Relaxed point defects in Ag2CdSnTe3S (Cm)

Each is one defect in a periodic cell, named by the atoms that it adds and removes. Nearby atoms may have rearranged, and its site needn't be the most stable one. Unless it was free, the lattice is the bulk crystal's, which may come from another functional.

One interstitial Ni atom (Ag12Cd6NiS6Sn6Te18, charge +2, atomic moments summing to 1.7 μB), loosely relaxed in r2SCAN+rVV10:
49
Lattice="4.2886 8.9203 -6.316 4.4285 8.9203 6.3143 8.7171 -8.9203 -0.0017" pbc="T T T"
S 8.672 4.391 -4.859
S 4.376 8.985 -4.789
Cd 10.879 4.483 -3.486
Sn 11.121 0.016 -3.356
Sn 6.687 4.487 -3.397
Cd 6.57 8.971 -3.384
Te 10.844 2.25 -1.753
Te 6.492 -2.226 -1.678
Te 10.904 -2.165 -1.693
Te 6.486 2.295 -1.72
Te 6.625 6.686 -1.712
Te 11.027 6.807 -1.669
Te 6.499 11.245 -1.692
Te 10.782 11.179 -1.728
Te 2.198 2.197 -1.645
Te 15.19 6.775 -1.621
Ni 13.119 8.241 -1.209
Ag 8.684 -1.915 -0.055
Ag 8.654 2.05 -0.074
Ag 12.998 2.404 -0.057
Ag 4.401 6.422 -0.075
Ag 12.958 11.288 -0.079
Ag 8.7 -6.918 -0.02
Ag 4.277 -2.536 -0.035
Ag 8.769 6.949 -0.019
Ag 8.626 10.956 0.023
Ag 8.697 15.931 0.032
Ag 4.345 2.471 0.058
Ag 13.085 6.166 0.358
Te 8.872 -4.397 1.177
Te 4.534 -0.04 1.216
Te 4.511 8.88 1.241
Te 8.887 13.432 1.249
Te 8.889 4.481 1.251
Te 13.177 8.878 1.305
S 8.75 0.071 1.448
S 4.334 4.495 1.51
S 8.653 8.946 1.477
S 13.096 4.204 1.699
Cd 10.921 0.095 2.845
Sn 6.74 0.1 2.877
Sn 2.305 4.492 2.916
Cd 6.547 4.52 2.86
Cd 10.748 8.935 2.94
Sn 11.028 4.462 3.02
Sn 6.688 8.941 2.972
Cd 6.65 13.373 2.989
Te 6.534 6.727 4.617
Te 10.936 2.253 4.677

One interstitial Ni atom (Ag12Cd6NiS6Sn6Te18, charge +4), relaxed in r2SCAN+rVV10:
49
Lattice="4.2886 8.9203 -6.316 4.4285 8.9203 6.3143 8.7171 -8.9203 -0.0017" pbc="T T T"
S 8.597 4.474 -4.875
S 4.363 8.911 -4.419
Cd 10.778 4.46 -3.463
Sn 6.643 4.42 -3.367
Sn 10.966 -0.022 -3.139
Cd 6.654 8.961 -3.129
Te 1.851 1.923 -1.725
Te 6.297 2.233 -1.685
Te 11.046 6.701 -1.73
Te 15.386 6.986 -1.734
Te 11.055 11.164 -1.685
Te 6.293 -2.354 -1.618
Te 10.761 -2.293 -1.558
Te 10.727 2.285 -1.619
Te 6.617 6.567 -1.6
Te 6.559 11.332 -1.556
Ag 12.945 2.645 -0.097
Ag 4.317 6.296 -0.104
Ag 8.856 6.901 -0.051
Ag 8.831 10.961 -0.072
Ag 4.001 -2.424 -0.034
Ag 8.478 -2.014 -0.028
Ag 8.469 2.081 -0.02
Ag 4.066 2.393 -0.027
Ag 13.166 6.536 0.019
Ag 13.198 11.323 0.03
Ag 8.564 15.929 0.336
Ag 8.569 -7.01 0.364
Te 4.629 8.932 0.839
Te 8.9 -4.444 1.308
Te 4.482 -0.011 1.321
Te 8.842 4.479 1.34
Te 8.771 13.382 1.339
S 8.688 0.029 1.394
S 8.904 8.935 1.383
Te 13.265 8.923 1.392
S 4.35 4.402 1.479
S 13.065 4.511 1.52
Cd 11.02 0.012 2.44
Sn 6.797 8.918 2.614
Sn 6.772 0.025 2.948
Cd 6.478 4.495 2.935
Sn 11.099 4.394 2.999
Cd 15.167 4.395 3.007
Sn 2.434 4.547 2.999
Cd 10.939 8.839 3.008
Te 6.254 6.962 4.546
Te 11.121 1.956 4.591
Ni 13.051 0.01 4.711

One interstitial Ni atom (Ag12Cd6NiS6Sn6Te18), loosely relaxed in r2SCAN+rVV10:
49
Lattice="4.2886 8.9203 -6.316 4.4285 8.9203 6.3143 8.7171 -8.9203 -0.0017" pbc="T T T"
S 8.645 4.535 -4.82
S 4.503 8.9 -4.817
Cd 10.863 4.443 -3.465
Sn 11.085 -0.007 -3.382
Sn 6.654 4.503 -3.376
Cd 6.694 8.968 -3.323
Te 6.551 2.247 -1.762
Te 10.791 11.139 -1.754
Te 6.596 -2.285 -1.748
Te 10.835 -2.203 -1.735
Te 2.199 2.227 -1.735
Te 10.829 2.197 -1.745
Te 6.454 6.68 -1.681
Te 10.809 6.689 -1.74
Te 6.473 11.24 -1.693
Te 15.127 6.819 -1.484
Ag 4.388 -2.448 -0.096
Ag 12.963 2.463 -0.052
Ag 8.747 15.855 -0.086
Ag 8.767 -6.933 -0.025
Ag 8.69 -2.023 0.034
Ag 8.67 1.994 -0.002
Ag 4.368 2.484 -0.04
Ag 4.235 6.457 -0.004
Ag 8.633 6.886 -0.019
Ag 8.623 10.916 -0.017
Ag 12.83 11.488 0.027
Ag 12.827 6.379 0.098
Ni 15.69 8.906 0.423
Te 4.584 0.007 1.223
Te 13.233 8.941 1.164
Te 8.891 13.395 1.227
Te 8.933 -4.47 1.292
Te 8.937 4.443 1.276
Te 4.458 8.929 1.268
S 8.743 0.001 1.495
S 13.073 4.396 1.526
S 4.36 4.461 1.478
S 8.67 8.908 1.455
Cd 6.561 4.445 2.811
Cd 10.888 0.011 2.935
Cd 15.282 4.478 2.853
Sn 6.69 8.921 2.939
Cd 10.778 8.881 2.912
Sn 6.762 -0.009 2.953
Sn 2.424 4.606 3.04
Sn 11.117 4.297 3.05
Te 6.624 6.686 4.559
Te 10.877 2.114 4.858

One interstitial Ni atom (Ag12Cd6NiS6Sn6Te18, charge -2), loosely relaxed in r2SCAN+rVV10:
49
Lattice="4.2886 8.9203 -6.316 4.4285 8.9203 6.3143 8.7171 -8.9203 -0.0017" pbc="T T T"
S 8.59 4.438 -4.807
S 4.78 8.919 -4.765
Sn 10.865 0.018 -3.817
Cd 10.851 4.427 -3.516
Sn 6.657 4.44 -3.288
Cd 6.789 8.956 -3.162
Te 10.864 -2.104 -1.95
Te 10.852 2.111 -1.926
Te 2.155 2.256 -1.854
Te 10.832 6.683 -1.776
Te 10.845 11.174 -1.846
Te 6.518 11.274 -1.677
Te 6.453 -2.292 -1.64
Te 6.414 2.312 -1.551
Te 6.541 6.631 -1.601
Te 15.242 7.164 -1.199
Ag 8.735 -1.954 -0.182
Ag 12.939 2.507 -0.157
Ag 8.744 1.954 -0.14
Ag 4.19 6.468 -0.116
Ag 8.7 10.822 -0.084
Ag 4.244 -2.548 -0.04
Ag 12.88 11.349 0.013
Ag 4.139 2.411 0.072
Ag 12.864 6.515 0.09
Ag 8.744 6.796 0.094
Ag 9.01 15.712 0.099
Ag 9.014 -6.715 0.191
Ni 16.241 8.957 0.217
Te 4.557 -0.056 1.236
Te 13.052 0.019 1.186
Te 9.035 4.333 1.291
Te 8.934 13.263 1.274
Te 8.974 -4.268 1.357
S 8.756 -0.004 1.441
S 13.033 4.438 1.426
S 4.282 4.489 1.411
Te 12.634 8.956 1.413
S 8.533 8.882 1.473
Cd 6.539 4.408 2.588
Cd 15.205 4.532 2.737
Sn 6.782 -0.017 2.904
Cd 10.834 0.037 2.934
Sn 6.533 8.905 2.888
Cd 10.495 8.933 3.147
Sn 11.191 4.227 3.192
Sn 2.482 4.796 3.196
Te 6.61 6.615 4.425
Te 10.994 1.869 5.096

One interstitial Ni atom (Ag12Cd6NiS6Sn6Te18, charge -4), loosely relaxed in r2SCAN+rVV10:
49
Lattice="4.2886 8.9203 -6.316 4.4285 8.9203 6.3143 8.7171 -8.9203 -0.0017" pbc="T T T"
S 5.386 8.919 -5.386
S 8.57 4.445 -4.811
Sn 10.877 0.004 -3.952
Cd 10.789 4.368 -3.428
Sn 6.639 4.415 -3.278
Cd 6.435 8.905 -3.146
Te 2.176 2.323 -1.972
Te 10.877 -2.105 -1.881
Te 10.835 2.081 -1.865
Te 10.901 6.696 -1.783
Te 10.974 11.174 -1.839
Te 6.447 -2.299 -1.626
Te 6.533 6.605 -1.571
Te 6.509 11.209 -1.648
Te 6.409 2.274 -1.541
Te 15.363 7.204 -1.192
Ag 8.731 -1.933 -0.164
Ag 8.788 10.827 -0.166
Ag 8.733 2 -0.098
Ag 12.92 2.577 -0.136
Ag 4.181 6.368 -0.064
Ag 4.254 -2.472 0.026
Ag 4.097 2.354 0.019
Ag 12.99 6.578 0.034
Ag 8.802 6.911 0.034
Ag 13.035 11.33 0.044
Ag 9.109 15.584 0
Ag 9.084 -6.618 0.152
Ni 16.492 8.932 0.177
Te 13.033 0.011 1.123
Te 8.982 4.44 1.229
Te 8.918 13.231 1.273
Te 8.865 -4.261 1.385
Te 4.474 -0.032 1.369
S 4.243 4.385 1.437
S 13.011 4.519 1.414
Te 12.566 8.962 1.398
S 8.77 0.018 1.455
S 8.519 8.935 1.469
Cd 6.516 4.355 2.551
Cd 15.174 4.645 2.722
Sn 6.776 -0.013 2.883
Cd 10.856 0.019 2.912
Sn 6.491 8.917 2.859
Sn 11.141 4.199 3.164
Sn 2.417 4.756 3.213
Cd 10.469 8.901 3.162
Te 6.713 6.585 4.318
Te 11.104 1.769 5.115

One interstitial Ni atom (Ag12Cd6NiS6Sn6Te18, charge -3, atomic moments summing to 0.8 μB), relaxed in r2SCAN+rVV10:
49
Lattice="4.2886 8.9203 -6.316 4.4285 8.9203 6.3143 8.7171 -8.9203 -0.0017" pbc="T T T"
S 5.299 8.924 -5.3
S 8.577 4.455 -4.81
Sn 10.835 0.018 -3.879
Cd 10.814 4.393 -3.465
Sn 6.645 4.41 -3.288
Cd 6.543 8.901 -3.148
Te 2.182 2.307 -1.958
Te 10.859 -2.089 -1.924
Te 10.828 2.088 -1.894
Te 10.945 11.186 -1.852
Te 10.881 6.696 -1.783
Te 6.514 11.225 -1.663
Te 6.456 -2.312 -1.633
Te 6.536 6.59 -1.577
Te 6.411 2.278 -1.544
Te 15.324 7.183 -1.181
Ag 8.732 -1.947 -0.166
Ag 8.767 10.832 -0.157
Ag 8.734 1.981 -0.103
Ag 12.925 2.543 -0.146
Ag 4.173 6.418 -0.089
Ag 4.255 -2.476 0.006
Ag 4.106 2.364 0.034
Ag 12.981 11.342 0.043
Ag 9.095 15.612 -0.018
Ag 9.06 -6.624 0.124
Ag 12.938 6.562 0.058
Ag 8.787 6.881 0.05
Ni 16.425 8.935 0.244
Te 13.042 0.014 1.147
Te 9.019 4.404 1.239
Te 4.518 -0.036 1.342
Te 8.932 13.248 1.259
Te 8.918 -4.263 1.383
S 4.245 4.425 1.412
S 13.018 4.488 1.408
Te 12.597 8.963 1.418
S 8.779 0.006 1.452
S 8.537 8.927 1.46
Cd 6.524 4.369 2.529
Cd 15.192 4.614 2.704
Sn 6.795 -0.009 2.892
Cd 10.856 0.013 2.929
Sn 6.517 8.917 2.855
Sn 11.164 4.196 3.168
Sn 2.45 4.762 3.21
Cd 10.472 8.898 3.165
Te 6.707 6.59 4.319
Te 11.061 1.793 5.117

One interstitial Ni atom (Ag12Cd6NiS6Sn6Te18, charge -1, atomic moments summing to 0.7 μB), loosely relaxed in r2SCAN+rVV10:
49
Lattice="4.2886 8.9203 -6.316 4.4285 8.9203 6.3143 8.7171 -8.9203 -0.0017" pbc="T T T"
S 8.635 4.496 -4.816
S 4.504 8.917 -4.78
Cd 10.859 4.434 -3.472
Sn 11.055 0.004 -3.402
Sn 6.654 4.488 -3.358
Cd 6.679 8.966 -3.284
Te 2.182 2.232 -1.75
Te 10.793 11.148 -1.766
Te 6.54 -2.269 -1.741
Te 10.842 -2.194 -1.737
Te 10.832 2.196 -1.734
Te 6.504 2.258 -1.737
Te 6.489 6.668 -1.667
Te 10.806 6.69 -1.744
Te 6.48 11.235 -1.694
Te 15.156 7 -1.433
Ag 4.36 -2.481 -0.07
Ag 8.785 -6.896 0.003
Ag 8.656 -2.039 -0.02
Ag 8.643 2.018 -0.024
Ag 4.32 2.446 -0.024
Ag 12.981 2.484 -0.049
Ag 4.256 6.435 -0.021
Ag 8.659 6.893 0.023
Ag 8.621 10.903 -0.023
Ag 12.856 11.462 0.001
Ag 8.784 15.851 -0.049
Ag 12.857 6.37 0.05
Ni 15.735 8.923 0.387
Te 4.554 -0.018 1.24
Te 4.48 8.921 1.223
Te 13.167 8.93 1.212
Te 8.899 13.387 1.231
Te 8.914 -4.452 1.3
Te 8.947 4.439 1.287
S 8.704 -0.002 1.445
S 4.365 4.44 1.453
S 13.09 4.418 1.517
S 8.691 8.918 1.484
Cd 10.876 0.012 2.824
Cd 6.555 4.448 2.77
Cd 15.279 4.492 2.84
Sn 6.754 -0.008 2.944
Sn 6.691 8.921 2.928
Cd 10.844 8.895 2.91
Sn 11.14 4.258 3.106
Sn 2.443 4.679 3.079
Te 6.62 6.68 4.548
Te 10.891 1.959 4.884

One interstitial Ni atom (Ag12Cd6NiS6Sn6Te18, charge +1, atomic moments summing to 0.9 μB), loosely relaxed in r2SCAN+rVV10:
49
Lattice="4.2886 8.9203 -6.316 4.4285 8.9203 6.3143 8.7171 -8.9203 -0.0017" pbc="T T T"
S 8.685 4.499 -4.81
S 4.43 8.913 -4.799
Sn 6.674 4.493 -3.388
Cd 10.884 4.468 -3.424
Cd 6.691 8.94 -3.362
Sn 11.05 -0.005 -3.285
Te 6.571 -2.284 -1.717
Te 10.841 -2.23 -1.7
Te 2.174 2.213 -1.694
Te 10.845 2.226 -1.703
Te 6.558 2.272 -1.741
Te 6.469 6.674 -1.7
Te 10.823 6.716 -1.7
Te 15.151 6.704 -1.671
Te 10.821 11.121 -1.713
Te 6.485 11.203 -1.7
Ag 8.66 -6.979 -0.062
Ag 4.36 -2.472 -0.065
Ag 8.636 15.91 -0.097
Ag 8.678 -2.031 0.041
Ag 8.672 1.999 0.015
Ag 4.368 2.497 -0.049
Ag 12.999 2.483 -0.022
Ag 12.927 6.361 0.008
Ag 4.271 6.454 -0.001
Ag 8.619 6.91 -0.014
Ag 8.629 10.934 -0.005
Ag 12.92 11.471 0.001
Ni 15.567 8.924 0.503
Te 4.595 0.01 1.205
Te 13.165 8.919 1.213
Te 8.902 13.421 1.217
Te 8.918 -4.495 1.268
Te 8.922 4.458 1.27
Te 4.506 8.931 1.251
S 8.733 -0.005 1.487
S 13.123 4.431 1.529
S 4.398 4.464 1.49
S 8.66 8.924 1.47
Cd 10.914 0 2.867
Cd 6.584 4.456 2.883
Cd 6.619 13.369 2.891
Sn 6.76 -0.004 2.953
Sn 11.128 4.406 2.978
Sn 2.424 4.481 2.962
Sn 6.696 8.921 2.965
Cd 10.731 8.901 2.967
Te 6.594 6.705 4.609
Te 10.878 2.199 4.681

One interstitial Ni atom (Ag12Cd6NiS6Sn6Te18, charge +3, atomic moments summing to 0.9 μB), relaxed in r2SCAN+rVV10:
49
Lattice="4.2886 8.9203 -6.316 4.4285 8.9203 6.3143 8.7171 -8.9203 -0.0017" pbc="T T T"
S 8.595 4.484 -4.883
S 4.348 8.896 -4.415
Cd 10.785 4.46 -3.487
Sn 6.646 4.427 -3.367
Sn 10.963 -0.024 -3.127
Cd 6.631 8.959 -3.129
Te 15.381 6.985 -1.756
Te 1.857 1.928 -1.73
Te 6.299 2.234 -1.697
Te 11.065 6.693 -1.737
Te 11.056 11.166 -1.68
Te 6.295 -2.35 -1.626
Te 10.758 -2.298 -1.562
Te 10.725 2.293 -1.633
Te 6.617 6.569 -1.603
Te 6.552 11.336 -1.572
Ag 12.941 2.651 -0.102
Ag 4.318 6.317 -0.096
Ag 8.877 6.866 -0.065
Ag 8.824 10.94 -0.083
Ag 4.011 -2.395 -0.034
Ag 8.472 -2 -0.026
Ag 8.469 2.091 -0.026
Ag 4.076 2.386 -0.036
Ag 13.175 6.536 0.028
Ag 13.198 11.316 0.041
Ag 8.534 15.915 0.339
Ag 8.593 -7.014 0.383
Te 4.626 8.943 0.861
Te 8.916 -4.437 1.303
Te 4.483 -0.001 1.341
Te 8.781 13.365 1.336
S 8.685 0.037 1.399
Te 8.85 4.47 1.366
S 8.875 8.914 1.375
Te 13.262 8.919 1.405
S 4.357 4.403 1.476
S 13.068 4.509 1.53
Cd 11.009 0.035 2.451
Sn 6.784 8.912 2.63
Cd 6.473 4.501 2.941
Sn 6.771 0.028 2.959
Sn 11.108 4.385 3.015
Cd 15.178 4.388 3.003
Sn 2.444 4.554 2.997
Cd 10.911 8.842 2.99
Te 11.135 1.965 4.609
Te 6.247 6.958 4.556
Ni 13.054 0 4.661
